Relaxed surfaces of N4B6O3 (P63/m)

Miller indices refer to the conventional cell with roughly a = 6.6 Å, c = 6.6 Å. A slab's termination, or an adsorbate's site, needn't be the most stable one. Unless it was free, the lattice is the bulk crystal's, which may come from another functional.

A (0001) slab (24 B, 16 N and 12 O atoms), relaxed in r2SCAN:
52
Lattice="6.5961 0 0 -3.298 5.7124 0 0 0 23.0522" pbc="T T F"
N 1.439 0.223 6.591
B 2.859 0.533 6.589
N 5.684 1.135 6.591
B 0.522 1.349 6.596
N 3.298 1.904 6.564
B 4.705 2.21 6.589
O 1.007 2.63 6.603
B 2.33 2.97 6.589
O -1.524 3.526 6.603
N 2.771 4.355 6.591
B -2.391 4.586 6.596
O 0.517 5.27 6.603
B 1.869 5.49 6.596
B 1.429 0.222 9.88
O 2.781 0.443 9.879
B 5.689 1.127 9.88
N 0.527 1.357 9.88
O 4.822 2.187 9.879
B 0.966 2.744 9.88
O 2.291 3.082 9.879
B -1.404 3.504 9.88
N 0 3.808 9.881
B 2.776 4.364 9.88
N -2.386 4.578 9.88
B 0.439 5.176 9.88
N 1.859 5.49 9.88
N 1.439 0.222 13.172
B 2.86 0.536 13.172
N 5.684 1.135 13.172
B 0.522 1.349 13.172
N 3.298 1.904 13.171
B 4.702 2.208 13.172
O 1.007 2.63 13.173
B 2.332 2.968 13.172
O -1.524 3.525 13.173
N 2.771 4.355 13.172
B -2.391 4.586 13.172
O 0.517 5.269 13.173
B 1.869 5.491 13.172
O 2.781 0.443 16.449
O 4.822 2.187 16.449
O 2.291 3.083 16.449
B 1.429 0.222 16.456
B 5.689 1.127 16.456
N 0.527 1.357 16.461
B 0.968 2.743 16.464
B -1.407 3.503 16.464
N 0 3.808 16.488
B 2.776 4.364 16.456
N -2.386 4.578 16.461
B 0.439 5.179 16.464
N 1.859 5.49 16.461
